Relaxed structures from a DFT study of F on Se's site at the coherent twin boundary on (111) in ZnSe (F-43m)

They can include metastable forms and reference structures, such as a clean host or a free molecule. Learned potentials proposed many of the starting structures, and made any amorphous part.

A guest at one site (FSe119Zn120, charge +1), relaxed in r2SCAN:
240
Lattice="12.0207 -6.9402 0 0 13.8803 0 0 0 32.7394" pbc="T T T"
Zn 0.129 -0.074 0.091
F 0.452 13.618 2.075
Se 6.005 -3.467 2.433
Se 9.982 -3.461 2.427
Se 3.994 0.017 2.413
Se 7.99 -0.005 2.429
Se 12.012 -0.005 2.436
Se 10.024 3.431 2.417
Se 2.041 3.485 2.417
Se 6.011 3.481 2.436
Se 4 6.964 2.429
Se 7.989 6.967 2.427
Se 1.983 10.413 2.413
Zn 1.952 -1.126 3.099
Zn 7.983 -4.609 3.304
Zn 5.983 -1.158 3.26
Zn 9.991 -1.124 3.268
Zn 4.032 2.305 3.28
Zn 7.99 2.29 3.261
Zn 2.012 5.816 3.262
Zn 5.97 5.79 3.267
Zn 0.021 9.237 3.28
Zn 3.994 9.278 3.26
Zn 0.006 2.792 3.423
Zn 9.607 5.54 3.423
Se 1.938 -1.118 5.583
Se 7.976 -4.604 5.73
Se 12.005 -4.628 5.747
Se 9.998 -1.15 5.714
Se 5.982 -1.14 5.704
Se 4.001 2.328 5.716
Se 8.004 2.325 5.71
Se 12.006 2.312 5.715
Se 1.989 5.787 5.71
Se 5.996 5.798 5.714
Se 10.011 5.799 5.747
Se 3.979 9.271 5.704
Zn 3.947 -2.279 6.488
Zn 2.022 1.143 6.534
Zn 6.002 1.166 6.548
Zn 1.991 8.1 6.548
Zn 0.021 11.558 6.534
Zn 9.958 -5.749 6.557
Zn 7.982 -2.284 6.556
Zn 12.004 -2.281 6.574
Zn 9.999 1.163 6.553
Zn 3.993 4.641 6.553
Zn 7.978 4.625 6.574
Zn 5.97 8.11 6.556
Se 10.003 -5.775 8.996
Se 3.977 -2.296 8.95
Se 7.995 -2.302 9
Se 12.006 -2.303 9.01
Se 1.991 1.16 8.98
Se 5.998 1.166 8.994
Se 10.004 1.166 8.999
Se 3.993 4.635 8.999
Se 7.998 4.635 9.009
Se 12.012 4.637 8.98
Se 1.99 8.104 8.994
Se 5.992 8.108 9
Zn 7.996 -4.616 9.827
Zn 12.013 -4.622 9.823
Zn 5.98 -1.151 9.812
Zn 1.992 -1.149 9.823
Zn 9.997 -1.145 9.832
Zn 3.993 2.319 9.821
Zn 8 2.316 9.832
Zn 12.009 2.323 9.821
Zn 1.994 5.795 9.832
Zn 5.991 5.796 9.832
Zn 10.009 5.788 9.823
Zn 3.987 9.278 9.812
Se 8.006 -4.621 12.269
Se 12.014 -4.622 12.265
Se 1.995 -1.151 12.264
Se 5.996 -1.153 12.258
Se 10.007 -1.151 12.273
Se 3.996 2.318 12.265
Se 8.003 2.318 12.273
Se 12.012 2.321 12.265
Se 1.995 5.791 12.273
Se 6 5.79 12.273
Se 10.011 5.788 12.265
Se 3.997 9.265 12.258
Zn 12.014 -6.935 13.092
Zn 6 -3.464 13.09
Zn 10.01 -3.466 13.092
Zn 3.998 0.005 13.091
Zn 7.999 0.002 13.091
Zn 12.011 0.009 13.093
Zn 1.996 3.476 13.093
Zn 5.999 3.475 13.093
Zn 10.009 3.475 13.093
Zn 8.007 6.945 13.092
Zn 3.998 6.953 13.091
Zn 1.995 10.416 13.091
Se 12.018 -6.938 15.539
Se 6.007 -3.467 15.538
Se 10.015 -3.468 15.54
Se 4.003 0.002 15.539
Se 8.008 0.001 15.539
Se 12.017 0.004 15.541
Se 2 3.473 15.54
Se 6.006 3.472 15.541
Se 10.014 3.473 15.54
Se 4.003 6.945 15.539
Se 8.011 6.942 15.54
Se 2 10.413 15.539
Zn 10.015 -5.782 16.361
Zn 4.004 -2.311 16.36
Zn 8.011 -2.312 16.36
Zn 12.018 -2.31 16.36
Zn 2.001 1.159 16.36
Zn 6.006 1.158 16.362
Zn 10.012 1.158 16.36
Zn 4.004 4.631 16.36
Zn 8.01 4.629 16.36
Zn 12.018 4.629 16.36
Zn 2.001 8.1 16.362
Zn 6.008 8.1 16.36
Se 10.02 -5.784 18.812
Se 4.009 -2.314 18.812
Se 8.016 -2.315 18.812
Se 2.006 1.156 18.812
Se 6.013 1.155 18.813
Se 10.019 1.155 18.812
Se 0.003 4.626 18.812
Se 4.01 4.627 18.812
Se 8.016 4.626 18.812
Se 2.006 8.097 18.813
Se 6.013 8.096 18.812
Se 0.002 11.566 18.812
Zn 8.017 -4.628 19.629
Zn 2.006 -1.158 19.629
Zn 6.013 -1.159 19.63
Zn 10.02 -1.159 19.629
Zn 0.003 2.312 19.629
Zn 4.009 2.313 19.628
Zn 8.017 2.312 19.629
Zn 2.006 5.782 19.629
Zn 6.014 5.783 19.629
Zn 10.02 5.783 19.629
Zn 0.002 9.253 19.628
Zn 4.011 9.254 19.63
Se 8.024 -4.632 22.085
Se 2.011 -1.161 22.084
Se 6.018 -1.164 22.086
Se 10.026 -1.162 22.084
Se 0.007 2.309 22.084
Se 4.014 2.308 22.083
Se 8.023 2.31 22.084
Se 2.011 5.778 22.084
Se 6.02 5.78 22.084
Se 10.026 5.78 22.084
Se 0.008 9.251 22.083
Se 4.018 9.251 22.086
Zn 6.024 -3.477 22.909
Zn 10.026 -3.476 22.905
Zn 0.008 -0.004 22.903
Zn 4.016 -0.005 22.902
Zn 8.022 -0.005 22.898
Zn 2.011 3.464 22.902
Zn 6.018 3.465 22.9
Zn 10.027 3.467 22.902
Zn 0.008 6.937 22.9
Zn 4.016 6.936 22.898
Zn 8.024 6.936 22.905
Zn 2.013 10.406 22.902
Se 6.037 -3.485 25.376
Se 10.033 -3.479 25.372
Se 0.014 -0.008 25.37
Se 4.022 -0.011 25.367
Se 8.027 -0.007 25.362
Se 2.014 3.459 25.368
Se 6.02 3.461 25.366
Se 10.033 3.467 25.368
Se 0.013 6.937 25.365
Se 4.02 6.933 25.362
Se 8.03 6.932 25.372
Se 2.02 10.403 25.367
Zn 8.041 -4.642 26.201
Zn 2.018 -1.165 26.178
Zn 6.027 -1.168 26.174
Zn 10.031 -1.162 26.172
Zn 0.012 2.302 26.185
Zn 4.018 2.303 26.178
Zn 8.028 2.307 26.168
Zn 2.017 5.775 26.168
Zn 6.023 5.775 26.172
Zn 10.033 5.779 26.185
Zn 4.025 9.245 26.174
Zn 0.015 9.25 26.178
Se 2.023 -1.168 28.643
Se 6.034 -1.172 28.636
Se 10.034 -1.165 28.633
Se 4.02 2.297 28.642
Se 8.033 2.304 28.629
Se 2.022 5.772 28.629
Se 6.026 5.774 28.633
Se 4.032 9.241 28.636
Se 0.021 9.251 28.642
Se 8.063 -4.655 28.672
Se 0.018 2.3 28.653
Se 10.038 5.775 28.653
Zn 4.03 -2.326 29.442
Zn 8.036 -2.33 29.442
Zn 6.032 1.145 29.43
Zn 10.037 1.148 29.435
Zn 0.017 4.621 29.432
Zn 4.024 4.614 29.435
Zn 8.028 4.615 29.432
Zn 2.025 8.085 29.43
Zn 6.036 8.086 29.442
Zn 10.068 -5.812 29.514
Zn 2.017 1.14 29.454
Zn 0.021 11.564 29.455
Se 4.026 -2.324 31.904
Se 8.04 -2.335 31.908
Se 2.035 1.146 31.929
Se 6.046 1.148 31.893
Se 10.036 1.147 31.902
Se 0.013 4.627 31.899
Se 4.025 4.616 31.902
Se 8.02 4.616 31.899
Se 2.029 8.071 31.893
Se 6.042 8.085 31.908
Se 0.025 11.545 31.929
Se 10.12 -5.842 32.011
Zn 6.028 -3.48 32.711
Zn 10.048 -3.491 32.689
Zn 4.054 -0.005 32.698
Zn 8.038 -0.017 32.708
Zn 2.011 3.471 32.68
Zn 6.02 3.454 32.714
Zn 10.02 3.463 32.68
Zn 0.019 6.94 32.714
Zn 4.034 6.928 32.708
Zn 8.048 6.924 32.689
Zn 2.031 10.372 32.698

A guest at one site (FSe119Zn120, charge +1), relaxed in r2SCAN:
240
Lattice="12.0207 -6.9402 0 0 13.8803 0 0 0 32.7394" pbc="T T T"
Zn 4.02 -0.036 0.012
Zn 8.002 6.904 0.012
Se 6.013 -3.471 2.444
Se 9.983 -3.461 2.422
Se 7.964 0.007 2.445
Se 2.039 3.479 2.422
Se 6.009 3.469 2.444
Se 10.041 3.458 2.437
Se 0 6.911 2.445
Se 4.057 6.947 2.445
Se 1.98 10.398 2.438
Se 3.872 -0.023 2.459
Se 8.15 6.917 2.459
F 0.001 13.341 2.805
Zn 5.938 -1.153 3.266
Zn 9.975 -1.124 3.268
Zn 4.028 2.284 3.285
Zn 8.016 2.325 3.271
Zn 10.181 5.739 3.294
Zn 2.047 5.816 3.268
Zn 6.084 5.788 3.266
Zn 0.001 9.215 3.271
Zn 7.994 9.224 3.285
Zn 4.006 9.265 3.271
Zn 1.841 12.68 3.294
Zn 0 2.797 3.442
Se 8.005 -4.617 5.721
Se 10.014 -1.155 5.713
Se 5.996 -1.147 5.71
Se 4.017 2.323 5.721
Se 8.021 2.319 5.715
Se 2.008 5.785 5.713
Se 6.026 5.793 5.71
Se 10.047 5.792 5.722
Se 0.001 9.255 5.718
Se 4.001 9.259 5.715
Se 1.975 12.732 5.722
Se 0.001 2.306 5.758
Zn 3.997 -2.307 6.54
Zn 8.002 -2.299 6.547
Zn 4.02 4.641 6.547
Zn 8.025 4.633 6.54
Zn 2.041 1.153 6.562
Zn 6.021 1.162 6.553
Zn 10.021 1.161 6.552
Zn 0.001 4.654 6.574
Zn 2.001 8.101 6.552
Zn 6.001 8.103 6.553
Zn 9.981 8.093 6.562
Zn 0.001 11.556 6.588
Se 10.017 -5.779 9.004
Se 4.003 -2.307 8.991
Se 8.01 -2.308 8.996
Se 2.005 1.161 9.004
Se 6.013 1.162 9
Se 10.018 1.159 9
Se 0 4.634 9.011
Se 4.011 4.632 8.996
Se 8.019 4.633 8.991
Se 2.004 8.099 9
Se 6.009 8.102 9
Se 0 11.565 9.024
Zn 8.01 -4.62 9.827
Zn 2.006 -1.154 9.835
Zn 6.006 -1.152 9.824
Zn 10.01 -1.151 9.83
Zn 0 2.318 9.831
Zn 4.012 2.32 9.827
Zn 8.016 2.321 9.825
Zn 2.012 5.789 9.83
Zn 6.015 5.788 9.824
Zn 10.015 5.786 9.835
Zn 0 9.247 9.837
Zn 4.005 9.261 9.825
Se 8.013 -4.624 12.271
Se 2.005 -1.154 12.277
Se 6.01 -1.154 12.269
Se 10.016 -1.155 12.274
Se 0 2.316 12.273
Se 4.008 2.316 12.271
Se 8.015 2.317 12.27
Se 2.005 5.785 12.274
Se 6.012 5.786 12.269
Se 10.016 5.786 12.277
Se 0 9.253 12.279
Se 4.007 9.257 12.27
Zn 6.01 -3.467 13.093
Zn 10.016 -3.468 13.094
Zn 0 0.002 13.096
Zn 4.009 0.003 13.095
Zn 8.013 0.003 13.092
Zn 2.005 3.472 13.094
Zn 6.012 3.474 13.093
Zn 10.017 3.471 13.096
Zn 0 6.94 13.096
Zn 4.009 6.944 13.092
Zn 8.012 6.944 13.095
Zn 2.005 10.412 13.096
Se 6.01 -3.469 15.542
Se 10.017 -3.47 15.543
Se 0 0.001 15.544
Se 4.008 0.001 15.543
Se 8.014 0.001 15.541
Se 2.004 3.47 15.543
Se 6.011 3.471 15.542
Se 10.017 3.471 15.544
Se 0 6.939 15.544
Se 4.008 6.941 15.541
Se 8.013 6.942 15.543
Se 2.004 10.411 15.544
Zn 10.017 -5.783 16.361
Zn 4.007 -2.312 16.36
Zn 8.014 -2.312 16.359
Zn 2.004 1.157 16.361
Zn 6.011 1.158 16.36
Zn 10.017 1.157 16.36
Zn 0 4.626 16.361
Zn 4.008 4.628 16.359
Zn 8.014 4.628 16.36
Zn 2.004 8.097 16.36
Zn 6.01 8.098 16.36
Zn 0 11.567 16.361
Se 10.017 -5.785 18.813
Se 4.007 -2.314 18.813
Se 8.014 -2.314 18.812
Se 2.004 1.156 18.813
Se 6.011 1.156 18.812
Se 10.018 1.156 18.813
Se 0 4.625 18.813
Se 4.008 4.626 18.812
Se 8.014 4.626 18.813
Se 2.004 8.096 18.813
Se 6.01 8.096 18.812
Se 0 11.566 18.813
Zn 8.014 -4.628 19.625
Zn 2.004 -1.158 19.626
Zn 6.011 -1.157 19.625
Zn 10.017 -1.158 19.625
Zn 0 2.312 19.626
Zn 4.008 2.313 19.625
Zn 8.015 2.313 19.625
Zn 2.004 5.782 19.625
Zn 6.011 5.783 19.625
Zn 10.017 5.782 19.626
Zn 0 9.252 19.626
Zn 4.007 9.253 19.625
Se 6.01 -1.159 22.082
Se 10.017 -1.16 22.081
Se 0 2.31 22.082
Se 4.008 2.311 22.082
Se 8.014 2.311 22.082
Se 2.004 5.781 22.081
Se 6.011 5.781 22.081
Se 10.017 5.78 22.083
Se 0 9.251 22.083
Se 4.007 9.251 22.082
Se 8.014 9.251 22.082
Se 2.004 12.721 22.083
Zn 10.017 -3.473 22.895
Zn 4.007 -0.003 22.897
Zn 8.013 -0.002 22.895
Zn 2.004 3.467 22.895
Zn 6.011 3.468 22.896
Zn 10.017 3.467 22.898
Zn 0 6.937 22.894
Zn 4.008 6.938 22.895
Zn 8.014 6.937 22.897
Zn 2.004 10.407 22.898
Zn 6.01 10.408 22.896
Zn 0 13.877 22.896
Se 10.017 -3.474 25.363
Se 4.007 -0.005 25.364
Se 8.013 -0.003 25.361
Se 2.004 3.466 25.363
Se 6.012 3.467 25.363
Se 10.016 3.465 25.366
Se 0 6.934 25.36
Se 4.009 6.937 25.361
Se 8.015 6.936 25.364
Se 2.005 10.405 25.366
Se 6.009 10.407 25.363
Se 0 13.875 25.364
Zn 6.011 -1.16 26.171
Zn 10.016 -1.16 26.167
Zn 0 2.309 26.166
Zn 4.009 2.31 26.165
Zn 8.012 2.308 26.175
Zn 2.006 5.781 26.167
Zn 6.01 5.78 26.171
Zn 10.017 5.779 26.17
Zn 0 9.246 26.166
Zn 4.009 9.248 26.175
Zn 8.012 9.25 26.165
Zn 2.004 12.719 26.17
Se 6.01 -1.161 28.635
Se 10.014 -1.16 28.629
Se 0 2.307 28.634
Se 4.016 2.314 28.631
Se 8.01 2.305 28.639
Se 2.008 5.78 28.629
Se 6.011 5.779 28.635
Se 10.018 5.777 28.639
Se 0 9.234 28.631
Se 4.011 9.245 28.639
Se 8.005 9.254 28.631
Se 2.004 12.717 28.639
Zn 8.014 -2.314 29.443
Zn 10.012 1.149 29.445
Zn 2.019 1.16 29.413
Zn 0 4.629 29.419
Zn 4.008 4.626 29.443
Zn 8.009 4.618 29.439
Zn 2.01 8.089 29.445
Zn 10.002 8.1 29.413
Zn 0 11.54 29.415
Zn 4.012 11.558 29.439
Zn 6.009 1.146 29.452
Zn 6.013 8.087 29.452
Se 8.014 -2.318 31.907
Se 5.996 1.143 31.917
Se 10.011 1.148 31.909
Se 2.032 1.17 31.906
Se 0 4.647 31.886
Se 4.008 4.623 31.907
Se 8.003 4.614 31.904
Se 2.01 8.088 31.909
Se 6.025 8.084 31.917
Se 9.989 8.11 31.906
Se 0 11.513 31.905
Se 4.019 11.554 31.904
Zn 0 13.863 32.229
Zn 10.037 -3.435 32.696
Zn 8.007 -0.004 32.73
Zn 1.985 3.505 32.696
Zn 6.002 3.455 32.731
Zn 9.981 3.451 32.731
Zn 4.015 6.936 32.73
Zn 0 6.956 32.732
Zn 2.041 10.391 32.731
Zn 6.019 10.395 32.731

A guest at one site (FSe119Zn120, charge +1), relaxed in r2SCAN:
240
Lattice="12.0207 -6.9402 0 0 13.8803 0 0 0 32.7394" pbc="T T T"
Se 10.015 -3.471 2.44
Se 4.005 -0.001 2.439
Se 8.012 -0.001 2.438
Se 12.019 0 2.439
Se 2.002 3.469 2.439
Se 6.009 3.469 2.439
Se 10.016 3.47 2.44
Se 4.006 6.939 2.438
Se 8.013 6.939 2.44
Se 12.019 6.939 2.44
Se 2.002 10.409 2.44
Se 6.009 10.409 2.439
Zn 12.019 -4.628 3.248
Zn 6.009 -1.158 3.246
Zn 10.015 -1.157 3.247
Zn 4.005 2.312 3.247
Zn 8.013 2.312 3.247
Zn 12.019 2.313 3.25
Zn 2.002 5.783 3.246
Zn 6.009 5.783 3.247
Zn 10.016 5.783 3.249
Zn 4.006 9.252 3.247
Zn 8.012 9.252 3.25
Zn 2.002 12.722 3.248
Se 12.017 -4.628 5.71
Se 6.009 -1.159 5.706
Se 10.014 -1.158 5.708
Se 4.004 2.312 5.709
Se 8.013 2.31 5.707
Se 12.017 2.311 5.712
Se 2 5.783 5.706
Se 6.007 5.784 5.707
Se 10.014 5.781 5.711
Se 4.004 9.251 5.708
Se 8.01 9.251 5.712
Se 2 12.721 5.71
Zn 8.012 -2.315 6.521
Zn 12.018 -2.313 6.515
Zn 2.001 1.155 6.516
Zn 6.009 1.154 6.516
Zn 10.014 1.153 6.524
Zn 4.004 4.627 6.516
Zn 8.008 4.623 6.515
Zn 12.017 4.624 6.52
Zn 2.001 8.096 6.521
Zn 6.006 8.096 6.524
Zn 10.013 8.095 6.52
Zn 4.006 11.564 6.515
Se 8.011 -2.316 8.991
Se 12.017 -2.305 8.987
Se 10.013 1.15 8.995
Se 1.999 1.154 8.991
Se 6.01 1.152 8.986
Se 4.002 4.629 8.986
Se 7.997 4.617 8.987
Se 12.015 4.624 8.995
Se 2 8.095 8.991
Se 6.002 8.096 8.995
Se 10.012 8.094 8.995
Se 4.012 11.559 8.987
Zn 12.016 -4.611 9.771
Zn 6.01 -1.157 9.801
Zn 10.01 -1.163 9.81
Zn 4.009 2.315 9.777
Zn 8.01 2.305 9.803
Zn 12.016 2.305 9.797
Zn 2.003 5.784 9.801
Zn 6.001 5.785 9.803
Zn 9.994 5.77 9.774
Zn 3.998 9.25 9.81
Zn 8.004 9.254 9.797
Zn 2.015 12.712 9.771
Se 4.025 2.324 12.243
Se 12.019 -4.595 12.263
Se 6.007 -1.159 12.265
Se 10.013 -1.175 12.274
Se 8.01 2.304 12.266
Se 12.016 2.297 12.261
Se 2 5.782 12.265
Se 6 5.785 12.266
Se 9.971 5.757 12.262
Se 3.989 9.259 12.274
Se 7.997 9.258 12.261
Se 2.03 12.706 12.263
Zn 12.006 6.932 12.583
Zn 9.98 -3.477 13.108
Zn 4.028 0.034 13.053
Zn 8.014 -0.008 13.087
Zn 12.012 -0.015 13.088
Zn 10.019 3.428 13.088
Zn 2.043 3.471 13.053
Zn 6.024 3.478 13.089
Zn 4 6.945 13.087
Zn 7.979 6.963 13.088
Zn 1.979 10.382 13.108
Zn 5.993 10.41 13.088
Se 6.008 -3.469 15.54
Se 4.032 -0.025 15.519
Se 8.045 -0.039 15.542
Se 1.994 3.504 15.519
Se 5.986 3.456 15.541
Se 9.995 3.485 15.534
Se 0 6.938 15.541
Se 8.015 6.914 15.534
Se 3.988 6.987 15.542
Se 10.065 -3.598 15.555
Se 1.917 10.516 15.555
F 11.554 6.671 15.903
Zn 8.054 -2.374 16.362
Zn 11.985 -2.31 16.382
Zn 6.06 1.136 16.365
Zn 10.026 1.164 16.367
Zn 7.981 4.608 16.368
Zn 4.014 4.68 16.365
Zn 11.902 4.746 16.39
Zn 10.061 7.934 16.39
Zn 6.021 8.101 16.367
Zn 1.971 8.162 16.362
Zn 3.992 11.534 16.382
Zn 2.422 1.398 16.538
Se 4.021 -2.317 18.818
Se 8.03 -2.322 18.807
Se 6.015 1.154 18.81
Se 10.019 1.165 18.812
Se 0.004 4.64 18.818
Se 4.007 4.632 18.81
Se 8.015 4.627 18.816
Se 12.014 4.657 18.819
Se 2.004 8.115 18.807
Se 6.019 8.094 18.812
Se 10.04 8.076 18.819
Se 1.999 1.154 18.856
Zn 8.025 -4.633 19.632
Zn 6.03 -1.16 19.638
Zn 10.017 -1.145 19.645
Zn 8.017 2.318 19.645
Zn 2.01 5.802 19.638
Zn 6.016 5.784 19.645
Zn 4.017 9.248 19.645
Zn 0 9.266 19.631
Zn 12 -4.596 19.653
Zn 4.033 2.328 19.666
Zn 10.008 5.778 19.677
Zn 2.019 12.691 19.653
Se 8.023 -4.628 22.077
Se 2.008 -1.153 22.089
Se 6.018 -1.158 22.081
Se 10.021 -1.153 22.086
Se 0.005 2.316 22.089
Se 4.014 2.317 22.097
Se 8.017 2.314 22.087
Se 2.007 5.791 22.081
Se 6.012 5.786 22.087
Se 10.015 5.782 22.108
Se 0.003 9.262 22.077
Se 4.012 9.255 22.086
Zn 6.019 -3.471 22.912
Zn 10.019 -3.466 22.917
Zn 0.002 0.001 22.921
Zn 4.017 -0.002 22.917
Zn 8.018 0.001 22.918
Zn 2.007 3.48 22.917
Zn 6.021 3.476 22.923
Zn 10.02 3.465 22.924
Zn 0.003 6.949 22.912
Zn 4.01 6.943 22.918
Zn 8.011 6.945 22.924
Zn 2.008 10.41 22.917
Se 6.014 -3.469 25.363
Se 10.02 -3.468 25.367
Se 0.004 0.002 25.37
Se 4.011 0.001 25.367
Se 8.016 0.001 25.368
Se 2.006 3.473 25.367
Se 6.014 3.472 25.372
Se 10.02 3.47 25.373
Se 0.003 6.943 25.363
Se 4.009 6.942 25.368
Se 8.015 6.943 25.373
Se 2.006 10.411 25.367
Zn 8.016 -4.624 26.193
Zn 2.007 -1.156 26.191
Zn 6.014 -1.157 26.191
Zn 10.021 -1.154 26.189
Zn 0.003 2.316 26.191
Zn 4.009 2.315 26.19
Zn 8.016 2.313 26.194
Zn 2.005 5.787 26.191
Zn 6.012 5.786 26.194
Zn 10.019 5.785 26.192
Zn 0.004 9.254 26.193
Zn 4.011 9.255 26.189
Se 8.015 -4.625 28.64
Se 2.005 -1.156 28.639
Se 6.012 -1.156 28.638
Se 10.019 -1.155 28.638
Se 0.001 2.315 28.639
Se 4.008 2.314 28.638
Se 8.015 2.314 28.641
Se 2.004 5.784 28.638
Se 6.011 5.784 28.641
Se 10.019 5.784 28.64
Se 0.002 9.254 28.64
Se 4.009 9.255 28.638
Zn 10.019 -5.783 29.456
Zn 4.008 -2.313 29.456
Zn 8.016 -2.312 29.456
Zn 2.004 1.157 29.456
Zn 6.011 1.157 29.456
Zn 10.019 1.157 29.456
Zn 0.001 4.628 29.456
Zn 4.007 4.627 29.456
Zn 8.015 4.628 29.457
Zn 2.006 8.098 29.456
Zn 6.012 8.098 29.456
Zn 0.002 11.568 29.456
Se 10.018 -5.783 31.909
Se 4.007 -2.314 31.909
Se 8.014 -2.313 31.909
Se 2.003 1.156 31.909
Se 6.01 1.156 31.909
Se 10.017 1.157 31.909
Se 0 4.627 31.909
Se 4.006 4.626 31.909
Se 8.014 4.627 31.91
Se 2.004 8.097 31.908
Se 6.011 8.097 31.909
Se 0 11.567 31.909
Zn 6.011 -3.47 32.722
Zn 10.017 -3.47 32.722
Zn 0 0 32.722
Zn 4.006 0 32.722
Zn 8.014 0 32.721
Zn 2.003 3.47 32.722
Zn 6.01 3.47 32.722
Zn 10.018 3.47 32.722
Zn 0 6.941 32.722
Zn 4.007 6.94 32.721
Zn 8.014 6.94 32.722
Zn 2.003 10.41 32.722
